Relaxed structures from a DFT study of these cases:
- an O vacancy with added 2 F near the interface of amorphous HfO2 on monolayer WSe2
- an O vacancy near the interface of amorphous HfO2 on monolayer WSe2

They can include metastable forms and reference structures, such as a clean host or a free molecule. Learned potentials proposed many of the starting structures, and made any amorphous part.

A periodic cell (F2H8Hf50O103Se32W16), relaxed in r2SCAN+rVV10:
211
Lattice="13.1978 0 0 0 11.4296 0 0 0 20.1295" pbc="T T T"
Se 8.66 0.613 1.537
Se 6.979 3.466 1.526
Se 10.32 3.459 1.534
Se 5.294 6.337 1.545
Se 11.958 6.318 1.547
Se 8.645 6.356 1.514
Se 10.314 9.203 1.539
Se 2.021 0.599 1.604
Se 5.319 0.638 1.596
Se 11.956 0.616 1.572
Se 3.651 3.442 1.584
Se 0.384 3.463 1.56
Se 2.023 6.343 1.58
Se 0.395 9.193 1.569
Se 3.653 9.235 1.604
Se 7.007 9.224 1.551
W 8.656 2.523 3.188
W 11.935 2.518 3.235
W 5.336 2.55 3.235
W 0.374 5.37 3.229
W 3.659 5.368 3.219
W 6.992 5.386 3.169
W 10.294 5.374 3.187
W 11.941 8.225 3.212
W 5.334 8.265 3.196
W 8.656 8.254 3.194
W 7.012 11.118 3.223
W 10.299 11.095 3.224
W 2.01 2.506 3.253
W 2.031 8.245 3.253
W 0.379 11.084 3.266
W 3.679 11.108 3.281
Se 7.031 3.499 4.842
Se 5.337 6.338 4.817
Se 8.638 6.335 4.835
Se 2.019 0.613 4.944
Se 8.659 0.636 4.887
Se 11.922 0.619 4.918
Se 5.377 0.657 4.923
Se 0.362 3.483 4.912
Se 3.653 3.477 4.89
Se 10.276 3.488 4.875
Se 2.013 6.325 4.888
Se 11.916 6.325 4.888
Se 0.369 9.17 4.92
Se 3.703 9.179 4.918
Se 7.003 9.193 4.869
Se 10.298 9.18 4.875
H 5.679 6.748 7.076
O 5.336 3.478 7.206
H 2.694 5.687 7.277
H 0.38 0.402 7.509
H 8.451 6.732 7.469
O 3.458 6.088 7.713
F 9.675 9.749 7.738
O 0.174 10.897 7.677
O 0.945 2.138 7.779
O 10.982 2.485 7.938
O 6.007 6.358 7.899
Hf 5.82 1.758 7.98
O 8.353 7.453 8.101
O 3.985 0.996 8.216
O 2.836 9.42 8.184
F 7.944 1.354 8.251
O 13.095 5.088 8.508
Hf 12.706 3.215 8.645
O 1.069 7.693 8.555
Hf 4.947 4.735 8.714
O 12.019 8.679 8.931
O 6.057 11.218 8.877
O 10.694 6.47 9.005
Hf 2.373 1.916 9.107
Hf 2.996 7.558 9.132
Hf 10.018 8.421 9.136
Hf 0.679 9.693 9.087
O 3.161 3.817 9.166
O 5.013 8.586 9.345
Hf 4.099 10.494 9.271
Hf 6.824 7.443 9.5
Hf 10.065 2.079 9.579
O 5.821 2.878 9.61
O 8.794 3.781 9.573
Hf 12.709 6.761 9.565
O 8.078 9.177 9.849
O 2.124 11.418 9.781
Hf 7.814 11.182 9.857
O 9.88 11.346 9.896
O 6.477 5.429 10.159
O 4.099 6.089 10.212
O 0.854 2.967 10.258
O 11.864 1.351 10.372
O 11.297 3.653 10.397
Hf 9.887 5.284 10.546
O 1.661 6.281 10.63
O 2.27 9.058 10.63
O 8.722 7.008 10.794
O 8.261 1.527 10.898
O 13.111 10.58 10.927
Hf 7.273 3.402 10.963
Hf 2.344 4.409 11.015
O 3.186 2.094 11.12
O 13.116 8.031 11.23
O 10.468 9.002 11.171
O 4.288 10.786 11.34
O 11.546 6.093 11.392
Hf 11.22 11.066 11.438
O 6.35 7.847 11.585
O 7.083 10.534 11.642
Hf 1.745 11.023 11.819
Hf 12.672 2.669 11.867
Hf 5.21 6.08 11.916
Hf 8.455 8.722 12.04
O 8.843 4.343 12.082
Hf 1.706 7.767 12.15
O 6.297 1.955 12.303
Hf 4.405 1.312 12.434
O 0.88 4.282 12.41
O 3.748 4.691 12.395
O 6.324 4.479 12.513
O 3.803 7.818 12.483
Hf 5.259 9.371 12.595
O 0.786 1.259 12.675
Hf 11.673 7.668 12.656
O 11.266 1.251 12.786
O 9.364 10.698 12.888
Hf 7.634 0.532 13.124
O 1.373 9.54 13.166
O 2.978 0.175 13.374
O 11.806 3.725 13.398
O 9.733 8.062 13.497
O 11.88 9.6 13.599
O 5.617 11.303 13.601
O 0.425 7.168 13.659
O 7.131 8.946 13.679
O 8.573 2.247 13.753
Hf 7.85 4.226 13.895
O 3.699 2.491 13.996
O 7.975 6.228 14.088
O 5.211 6.315 14.073
Hf 0.054 5.083 14.172
O 11.442 6.208 14.159
Hf 10.533 2.42 14.275
Hf 4.267 4.372 14.45
Hf 1.891 1.536 14.482
O 2.649 5.615 14.594
O 4.783 9.017 14.62
Hf 10.209 10.063 14.784
O 0.72 3.151 14.86
Hf 0.333 9.416 15.02
O 6.239 3.875 15.059
O 9.594 4.259 15.136
Hf 6.634 7.547 15.078
O 7.704 11.35 15.096
Hf 9.745 6.495 15.157
O 10.188 0.679 15.331
Hf 3.48 7.308 15.263
O 1.228 11.244 15.447
Hf 5.628 10.739 15.549
O 2.031 8.605 15.788
O 10.169 8.358 15.921
O 11.933 10.336 15.985
O 11.515 2.602 16.117
O 13.151 5.2 16.187
O 7.947 6.856 16.431
O 5.184 7.125 16.404
O 2.302 2.078 16.493
O 4.221 3.996 16.534
O 6.074 1.136 16.624
O 6.681 9.352 16.574
O 4.016 11.07 16.804
Hf 8.321 0.776 16.925
O 8.137 2.855 16.866
Hf 0.249 3.221 16.915
O 12.852 8.029 16.866
Hf 11.406 0.576 17.146
Hf 6.204 3.395 17.055
O 10.198 5.837 17.094
O 2.94 6.595 17.081
O 9.623 10.593 17.157
Hf 10.095 3.724 17.272
Hf 1.955 0.145 17.415
O 0.094 1.189 17.605
Hf 1.668 8.016 17.843
Hf 10.823 8.893 17.783
Hf 12.367 6.121 17.941
O 9.972 1.682 18.003
O 6.452 5.14 18.026
Hf 3.222 3.116 18.099
O 11.897 4.096 18.188
Hf 4.737 6.484 18.224
Hf 8.171 6.431 18.314
O 1.39 9.958 18.336
Hf 5.094 0.5 18.412
O 1.426 3.769 18.387
O 7.32 0.052 18.525
Hf 7.094 9.429 18.534
O 5.242 2.578 18.648
O 8.871 8.365 18.586
O 11.758 10.532 18.687
O 3.129 1.124 18.794
O 9 4.567 18.925
O 0.804 6.62 18.899
O 6.461 7.497 18.896
O 3.602 8.091 18.924
H 12.702 10.411 18.907
O 11.254 7.403 18.956
O 3.634 4.976 19.141
H 4.107 8.921 19.146
O 5.271 10.087 19.147
H 2.713 5.292 19.241
H 8.471 3.982 19.485

A periodic cell (F2H8Hf50O103Se32W16), relaxed in r2SCAN+rVV10:
211
Lattice="13.1978 0 0 0 11.4296 0 0 0 20.1295" pbc="T T T"
Se 6.956 3.536 1.53
Se 5.264 6.403 1.55
Se 8.626 6.423 1.529
Se 1.986 0.678 1.609
Se 5.294 0.707 1.589
Se 8.637 0.69 1.551
Se 11.925 0.69 1.59
Se 0.357 3.538 1.58
Se 3.622 3.512 1.595
Se 10.298 3.532 1.557
Se 1.993 6.41 1.591
Se 11.932 6.397 1.573
Se 0.36 9.262 1.587
Se 3.621 9.301 1.597
Se 6.987 9.29 1.555
Se 10.289 9.277 1.569
W 5.311 2.618 3.236
W 8.625 2.6 3.205
W 0.347 5.443 3.25
W 3.632 5.435 3.229
W 10.27 5.446 3.209
W 6.964 5.454 3.174
W 5.305 8.337 3.194
W 8.625 8.324 3.211
W 11.913 8.299 3.245
W 6.982 11.187 3.224
W 10.269 11.174 3.246
W 1.986 2.579 3.27
W 11.91 2.591 3.257
W 2.007 8.316 3.26
W 0.352 11.156 3.278
W 3.651 11.177 3.272
Se 5.312 6.416 4.818
Se 8.603 6.402 4.846
Se 2.002 0.678 4.949
Se 5.34 0.722 4.908
Se 8.616 0.712 4.899
Se 11.899 0.692 4.935
Se 3.641 3.545 4.907
Se 0.342 3.554 4.931
Se 6.99 3.574 4.855
Se 10.246 3.559 4.895
Se 1.992 6.4 4.899
Se 11.89 6.394 4.914
Se 0.353 9.244 4.935
Se 3.68 9.256 4.917
Se 6.964 9.267 4.873
Se 10.256 9.259 4.908
H 5.9 6.587 6.992
H 2.815 5.679 7.146
O 5.359 3.38 7.282
H 8.41 7.001 7.35
H 0.341 0.33 7.539
O 0.927 2.096 7.746
O 3.515 6.081 7.677
O 0.078 10.851 7.755
F 6.748 11.085 7.81
O 10.925 2.446 7.905
O 6.175 6.257 7.863
O 8.331 7.711 8.002
O 3.932 0.885 8.129
Hf 5.798 1.657 8.127
O 2.788 9.419 8.193
F 7.985 1.544 8.446
O 13.047 5 8.523
O 1.007 7.636 8.546
Hf 12.655 3.119 8.633
Hf 5.002 4.719 8.731
O 11.888 8.624 8.892
Hf 2.378 1.909 9.048
O 10.62 6.378 8.984
Hf 2.975 7.567 9.031
Hf 0.61 9.627 9.14
O 3.152 3.849 9.165
O 5.166 8.832 9.236
Hf 9.944 8.245 9.29
Hf 4.014 10.537 9.37
Hf 9.962 2.035 9.527
Hf 12.653 6.685 9.513
Hf 6.721 7.497 9.471
O 8.759 3.744 9.621
O 5.779 2.991 9.682
O 2.078 0.005 9.822
O 8.064 9.201 9.833
Hf 7.64 11.188 9.842
O 9.771 11.278 9.793
O 5.703 0.422 9.869
O 4.43 6.456 10.039
O 0.814 2.855 10.228
O 6.551 5.411 10.237
O 11.786 1.298 10.309
O 11.254 3.597 10.387
Hf 9.861 5.195 10.584
O 1.877 6.206 10.583
O 2.256 9.019 10.588
O 8.793 7.045 10.73
O 8.27 1.468 11.011
Hf 7.228 3.374 11.025
Hf 2.3 4.262 11.041
O 13.051 10.523 10.951
O 3.184 2.125 11.083
O 13.161 7.944 11.137
O 10.489 8.973 11.194
O 11.544 6.066 11.349
Hf 11.143 11.056 11.362
O 4.096 10.632 11.466
O 6.402 7.869 11.582
O 7.09 10.472 11.7
Hf 12.629 2.585 11.84
Hf 5.264 6.103 11.887
Hf 1.728 10.954 11.868
O 8.81 4.372 12.111
Hf 1.77 7.678 12.092
Hf 8.451 8.747 12.071
Hf 4.43 1.229 12.317
O 3.774 4.759 12.265
O 6.29 1.971 12.394
O 0.829 4.198 12.384
O 3.831 7.791 12.486
O 6.282 4.458 12.607
Hf 11.721 7.63 12.634
Hf 5.268 9.343 12.641
O 0.774 1.218 12.665
O 11.262 1.192 12.769
O 9.392 10.666 12.878
Hf 7.636 0.536 13.111
O 1.39 9.443 13.165
O 11.755 3.683 13.344
O 2.972 0.196 13.367
O 0.464 7 13.523
O 9.769 8.053 13.496
O 5.61 11.281 13.596
O 7.172 8.927 13.723
O 11.944 9.497 13.657
O 8.603 2.244 13.766
O 3.718 2.5 13.874
Hf 7.889 4.218 13.94
Hf 0 5.021 14.134
O 8.014 6.224 14.112
O 11.44 6.186 14.131
O 5.275 6.343 14.056
Hf 10.545 2.369 14.284
Hf 4.391 4.331 14.352
Hf 1.922 1.558 14.451
O 2.776 5.537 14.573
O 4.808 9 14.648
O 0.678 3.115 14.832
Hf 10.267 10.018 14.766
O 6.306 3.879 15.105
Hf 6.668 7.536 15.107
Hf 0.371 9.421 15.062
O 7.698 11.374 15.098
O 9.629 4.245 15.156
Hf 9.77 6.493 15.173
O 10.207 0.632 15.336
Hf 3.528 7.246 15.253
O 1.254 11.242 15.428
Hf 5.648 10.743 15.553
O 2.061 8.545 15.754
O 10.172 8.354 15.941
O 11.946 10.322 16.012
O 11.518 2.579 16.121
O 13.153 5.185 16.15
O 5.218 7.095 16.421
O 2.317 2.08 16.452
O 4.272 3.947 16.483
O 7.976 6.833 16.462
O 6.087 1.136 16.646
O 6.703 9.359 16.594
O 12.892 8.014 16.829
O 4.032 11.072 16.804
Hf 8.331 0.767 16.939
O 8.161 2.845 16.886
Hf 0.258 3.212 16.898
Hf 6.228 3.394 17.091
O 10.242 5.831 17.096
O 2.972 6.564 17.081
Hf 11.417 0.566 17.165
O 9.626 10.596 17.217
Hf 10.116 3.718 17.278
Hf 1.973 0.15 17.396
O 0.112 1.185 17.597
Hf 1.7 7.994 17.818
Hf 10.82 8.901 17.806
Hf 12.387 6.12 17.909
O 9.992 1.681 18.018
Hf 3.247 3.123 18.052
O 6.465 5.138 18.07
O 11.928 4.091 18.177
Hf 4.756 6.486 18.244
O 1.451 3.775 18.348
Hf 8.179 6.433 18.349
O 1.405 9.945 18.281
Hf 5.101 0.504 18.42
O 7.325 0.062 18.549
O 8.888 8.365 18.616
Hf 7.11 9.441 18.552
O 5.245 2.581 18.668
O 11.79 10.525 18.705
O 3.131 1.138 18.773
O 9.026 4.573 18.935
O 0.823 6.611 18.877
O 11.29 7.404 18.948
O 6.478 7.506 18.917
O 3.614 8.094 18.92
H 12.739 10.391 18.895
O 3.651 4.964 19.13
H 4.119 8.928 19.138
H 2.726 5.274 19.217
O 5.277 10.087 19.151
H 8.504 3.984 19.497

A periodic cell (F2H8Hf50O103Se32W16), relaxed in r2SCAN+rVV10:
211
Lattice="13.1978 0 0 0 11.4296 0 0 0 20.1295" pbc="T T T"
Se 8.59 0.543 1.436
Se 6.903 3.398 1.434
Se 1.898 0.536 1.491
Se 5.227 0.565 1.465
Se 11.879 0.557 1.486
Se 0.291 3.399 1.5
Se 3.552 3.375 1.501
Se 10.242 3.39 1.475
Se 1.932 6.249 1.532
Se 11.878 6.233 1.506
Se 5.207 6.257 1.472
Se 8.573 6.283 1.457
Se 0.299 9.098 1.503
Se 3.553 9.119 1.503
Se 6.932 9.136 1.473
Se 10.24 9.105 1.472
W 8.566 2.447 3.105
W 5.245 2.466 3.123
W 6.904 5.313 3.09
W 10.21 5.295 3.138
W 5.245 8.184 3.112
W 8.571 8.179 3.129
W 3.561 11.015 3.127
W 6.921 11.043 3.105
W 10.232 11.013 3.117
W 1.922 2.427 3.172
W 11.851 2.442 3.172
W 0.292 5.286 3.189
W 3.581 5.286 3.156
W 11.855 8.143 3.163
W 1.944 8.159 3.183
W 0.291 11.006 3.178
Se 5.214 0.531 4.734
Se 8.601 0.53 4.746
Se 6.922 3.425 4.744
Se 1.945 0.522 4.841
Se 11.838 0.534 4.835
Se 3.586 3.378 4.812
Se 10.177 3.396 4.813
Se 1.945 6.245 4.838
Se 11.83 6.243 4.843
Se 5.262 6.266 4.754
Se 8.54 6.259 4.774
Se 3.616 9.122 4.819
Se 6.904 9.141 4.778
Se 10.204 9.121 4.813
Se 0.284 3.388 4.854
Se 0.291 9.102 4.85
F 6.952 1.288 6.596
H 5.847 6.753 7.038
H 2.899 5.849 7.088
O 5.252 3.541 7.261
H 8.539 7.116 7.33
H 0.406 0.418 7.501
O 3.541 6.175 7.734
O 0.181 10.926 7.711
O 1.001 2.178 7.788
O 11.068 2.509 7.948
O 6.163 6.401 7.883
Hf 5.816 1.825 8.039
O 8.459 7.789 8.02
O 3.992 0.982 8.219
O 2.892 9.456 8.211
O 13.157 5.139 8.51
F 8.236 1.406 8.609
O 1.086 7.759 8.576
Hf 12.775 3.265 8.653
Hf 5.021 4.811 8.747
O 11.986 8.72 8.955
Hf 2.421 1.948 9.12
O 10.741 6.454 9.079
Hf 3.026 7.607 9.138
Hf 0.708 9.744 9.128
O 6.098 11.353 9.08
O 3.236 3.834 9.223
Hf 10.069 8.316 9.346
Hf 4.134 10.548 9.315
O 5.085 8.63 9.355
Hf 6.88 7.545 9.489
Hf 10.124 2.066 9.556
Hf 12.791 6.775 9.601
O 5.959 3.042 9.663
O 8.879 3.773 9.668
O 2.144 0.01 9.799
O 8.172 9.259 9.892
O 9.957 11.281 9.866
Hf 7.868 11.257 10.003
O 6.533 5.593 10.187
O 4.1 6.124 10.243
O 0.902 2.997 10.273
O 11.886 1.357 10.419
O 11.386 3.678 10.404
Hf 9.978 5.243 10.649
O 1.658 6.306 10.641
O 2.311 9.086 10.646
O 8.836 7.072 10.758
Hf 7.37 3.369 11.048
Hf 2.401 4.454 11.028
O 13.152 10.609 10.965
O 8.424 1.505 11.15
O 3.223 2.061 11.14
O 13.158 8.078 11.246
O 10.536 9.002 11.265
O 11.632 6.111 11.444
O 4.291 10.797 11.395
Hf 11.268 11.094 11.477
O 6.425 7.903 11.602
O 7.101 10.54 11.739
Hf 12.725 2.693 11.893
Hf 5.279 6.116 11.915
Hf 1.805 11.059 11.853
Hf 8.486 8.758 12.118
O 8.936 4.387 12.171
Hf 1.751 7.807 12.171
O 6.325 1.959 12.318
O 0.937 4.293 12.435
O 3.829 4.698 12.396
Hf 4.432 1.334 12.485
O 6.415 4.51 12.51
O 3.852 7.849 12.491
Hf 5.302 9.403 12.637
O 0.831 1.282 12.698
Hf 11.732 7.695 12.706
O 11.315 1.268 12.835
O 9.393 10.701 12.923
Hf 7.676 0.571 13.184
O 1.413 9.567 13.185
O 3.013 0.196 13.429
O 11.845 3.755 13.411
O 9.775 8.068 13.536
O 11.916 9.624 13.643
O 0.469 7.197 13.674
O 7.171 8.96 13.737
O 5.649 11.338 13.657
O 8.584 2.292 13.838
O 3.717 2.526 14.023
Hf 7.878 4.269 13.961
O 5.252 6.335 14.073
O 8.015 6.268 14.113
Hf 0.107 5.107 14.191
O 11.493 6.235 14.204
Hf 10.569 2.453 14.299
Hf 1.917 1.559 14.517
Hf 4.278 4.41 14.467
O 2.66 5.652 14.57
O 4.811 9.04 14.648
Hf 10.236 10.097 14.831
O 0.747 3.173 14.881
O 6.244 3.907 15.073
Hf 6.668 7.559 15.119
Hf 0.357 9.442 15.058
O 7.748 11.354 15.148
O 9.637 4.301 15.174
Hf 9.787 6.525 15.19
Hf 3.505 7.338 15.263
O 10.216 0.71 15.358
O 1.241 11.272 15.476
Hf 5.656 10.752 15.592
O 2.076 8.646 15.796
O 10.178 8.391 15.958
O 11.954 10.363 16.023
O 11.543 2.626 16.137
O 0 5.22 16.206
O 5.199 7.116 16.406
O 2.321 2.101 16.521
O 7.975 6.836 16.461
O 6.096 1.161 16.65
O 4.231 4.021 16.555
O 6.709 9.34 16.59
O 12.893 8.054 16.849
O 4.035 11.095 16.825
O 8.155 2.886 16.877
Hf 0.273 3.242 16.939
Hf 8.343 0.808 16.96
Hf 6.212 3.405 17.069
O 10.248 5.871 17.127
O 2.949 6.6 17.061
Hf 11.429 0.604 17.18
O 9.647 10.627 17.195
Hf 10.123 3.755 17.291
Hf 1.975 0.163 17.442
O 0.115 1.211 17.634
Hf 1.698 8.034 17.837
Hf 10.835 8.921 17.818
Hf 12.394 6.145 17.944
O 9.993 1.718 18.029
Hf 3.238 3.133 18.13
O 6.463 5.142 18.052
O 11.926 4.122 18.204
Hf 4.746 6.482 18.224
O 1.407 9.972 18.349
Hf 5.112 0.517 18.447
O 1.437 3.774 18.423
Hf 8.174 6.435 18.352
O 7.328 0.058 18.541
O 8.892 8.368 18.604
Hf 7.112 9.432 18.554
O 5.254 2.599 18.665
O 11.782 10.556 18.713
O 3.146 1.138 18.817
O 9.014 4.573 18.929
O 0.839 6.636 18.892
O 6.469 7.502 18.893
O 3.634 8.114 18.87
H 12.726 10.427 18.931
O 11.317 7.448 18.976
O 3.618 5.004 19.138
H 4.152 8.944 19.09
O 5.274 10.076 19.12
H 2.693 5.316 19.221
H 8.485 3.977 19.477

A periodic cell (F2H8Hf50O103Se32W16), relaxed in r2SCAN+rVV10:
211
Lattice="13.1978 0 0 0 11.4296 0 0 0 20.1295" pbc="T T T"
Se 8.599 0.649 1.527
Se 6.911 3.509 1.512
Se 10.262 3.5 1.537
Se 5.227 6.374 1.54
Se 8.589 6.391 1.519
Se 6.949 9.249 1.545
Se 1.946 0.639 1.6
Se 5.248 0.674 1.578
Se 11.887 0.656 1.579
Se 0.315 3.507 1.567
Se 3.578 3.478 1.582
Se 1.952 6.379 1.585
Se 11.893 6.364 1.566
Se 0.319 9.226 1.583
Se 10.252 9.242 1.561
Se 3.579 9.269 1.594
W 5.269 2.586 3.222
W 8.584 2.563 3.174
W 11.87 2.556 3.242
W 0.31 5.41 3.243
W 3.592 5.405 3.217
W 6.925 5.424 3.163
W 10.23 5.41 3.197
W 5.264 8.302 3.187
W 8.59 8.29 3.204
W 11.871 8.265 3.24
W 10.229 11.142 3.235
W 6.939 11.154 3.201
W 1.941 2.544 3.254
W 1.964 8.28 3.257
W 0.312 11.123 3.27
W 3.608 11.145 3.269
Se 6.96 3.536 4.83
Se 5.27 6.379 4.81
Se 8.567 6.366 4.837
Se 1.957 0.65 4.942
Se 5.309 0.692 4.906
Se 8.566 0.679 4.866
Se 11.86 0.66 4.924
Se 0.299 3.517 4.921
Se 3.591 3.512 4.885
Se 10.199 3.516 4.874
Se 1.956 6.363 4.899
Se 11.849 6.356 4.907
Se 0.31 9.212 4.931
Se 3.638 9.221 4.911
Se 6.926 9.237 4.859
Se 10.218 9.233 4.903
H 5.749 6.704 7.027
O 5.286 3.446 7.195
H 2.722 5.68 7.3
H 8.528 7.028 7.306
F 10.041 0.627 7.373
H 0.357 0.417 7.546
O 3.484 6.096 7.727
O 0.172 10.908 7.721
O 0.948 2.159 7.792
O 11.083 2.981 7.825
O 6.09 6.326 7.853
Hf 5.754 1.728 7.968
O 8.415 7.7 7.993
O 3.951 0.937 8.23
F 7.83 1.366 8.246
O 2.852 9.398 8.198
O 0.13 5.216 8.458
O 1.06 7.75 8.595
Hf 12.789 3.39 8.652
Hf 4.985 4.721 8.712
Hf 10.008 1.809 8.93
O 6.029 11.168 8.869
O 10.734 6.423 8.987
O 11.953 8.691 8.951
Hf 2.361 1.905 9.111
Hf 0.659 9.71 9.14
O 3.191 3.792 9.162
Hf 2.997 7.54 9.157
Hf 10.02 8.295 9.32
Hf 4.078 10.464 9.309
O 5.018 8.524 9.372
O 8.925 3.607 9.518
Hf 6.85 7.427 9.465
O 5.879 2.875 9.588
Hf 12.75 6.76 9.596
O 9.799 11.005 9.7
O 2.1 11.413 9.834
O 8.063 9.122 9.865
Hf 7.751 11.118 9.898
O 6.534 5.434 10.115
O 11.579 1.411 10.163
O 4.114 6.018 10.226
O 0.911 2.917 10.281
O 11.652 3.907 10.415
Hf 10.004 5.136 10.504
O 1.692 6.297 10.648
O 2.292 9.089 10.644
O 8.818 6.983 10.696
O 8.381 1.381 10.867
Hf 7.41 3.255 10.911
O 13.006 10.674 10.934
Hf 2.396 4.397 11.019
O 3.243 2.091 11.121
O 13.154 8.084 11.224
O 10.48 8.969 11.249
Hf 11.084 11.149 11.307
O 11.508 6.206 11.398
O 4.37 10.763 11.352
O 6.409 7.786 11.588
O 7.096 10.449 11.686
Hf 12.647 2.726 11.81
Hf 5.284 6.005 11.892
Hf 1.659 11.061 11.864
O 8.916 4.295 12.03
Hf 8.464 8.664 12.073
O 6.355 1.845 12.214
Hf 1.744 7.793 12.161
Hf 4.434 1.274 12.424
O 0.911 4.284 12.4
O 6.402 4.386 12.428
O 3.801 4.649 12.405
O 3.833 7.798 12.467
Hf 5.287 9.333 12.596
O 0.779 1.294 12.701
O 11.262 1.301 12.674
Hf 11.718 7.693 12.689
O 9.392 10.678 12.878
Hf 7.667 0.48 13.141
O 1.353 9.549 13.181
O 2.973 0.166 13.351
O 11.851 3.725 13.4
O 9.749 8.043 13.531
O 0.477 7.147 13.65
O 5.64 11.274 13.625
O 8.588 2.222 13.726
O 7.158 8.913 13.701
O 11.909 9.552 13.714
Hf 7.868 4.203 13.853
O 3.742 2.457 14.007
O 8.002 6.202 14.049
O 5.251 6.263 14.044
Hf 10.562 2.406 14.239
Hf 0.109 5.081 14.174
O 11.489 6.206 14.178
Hf 1.914 1.534 14.484
Hf 4.274 4.347 14.459
O 2.66 5.594 14.589
O 4.807 8.978 14.624
Hf 10.224 10.031 14.81
O 0.769 3.161 14.874
O 6.264 3.857 15.033
O 9.617 4.234 15.104
Hf 9.775 6.471 15.143
Hf 6.652 7.499 15.069
Hf 0.344 9.402 15.079
O 7.747 11.322 15.112
O 10.289 0.654 15.269
Hf 3.496 7.285 15.26
O 1.233 11.246 15.46
Hf 5.645 10.707 15.562
O 2.077 8.597 15.792
O 10.184 8.324 15.948
O 11.539 2.599 16.102
O 11.943 10.282 16.08
O 13.188 5.195 16.194
O 7.967 6.811 16.413
O 5.203 7.073 16.389
O 2.329 2.067 16.503
O 4.244 3.987 16.539
O 6.097 1.113 16.625
O 6.693 9.318 16.585
O 4.032 11.056 16.806
Hf 8.325 0.762 16.946
O 8.156 2.844 16.855
Hf 0.272 3.22 16.92
O 12.908 8.006 16.852
Hf 6.223 3.381 17.041
Hf 11.431 0.58 17.132
O 10.22 5.812 17.081
O 2.96 6.572 17.078
O 9.63 10.592 17.117
Hf 10.117 3.711 17.25
Hf 1.967 0.135 17.423
O 0.111 1.184 17.615
Hf 1.698 7.996 17.846
Hf 10.842 8.906 17.787
Hf 12.387 6.113 17.929
O 9.983 1.668 17.987
O 6.477 5.119 18.021
Hf 3.242 3.1 18.105
O 11.915 4.086 18.181
Hf 4.758 6.457 18.219
Hf 8.196 6.416 18.303
O 1.416 9.939 18.332
Hf 5.106 0.486 18.416
O 1.447 3.752 18.4
O 7.334 0.033 18.537
Hf 7.099 9.405 18.543
O 5.266 2.564 18.639
O 8.886 8.359 18.575
O 11.715 10.566 18.73
O 3.147 1.11 18.803
O 9.023 4.558 18.914
O 0.819 6.605 18.9
O 11.276 7.404 18.938
O 6.48 7.472 18.891
O 3.632 8.066 18.922
H 12.645 10.458 18.999
O 3.653 4.962 19.144
H 4.133 8.899 19.148
O 5.276 10.072 19.149
H 2.731 5.276 19.248
H 8.491 3.972 19.47
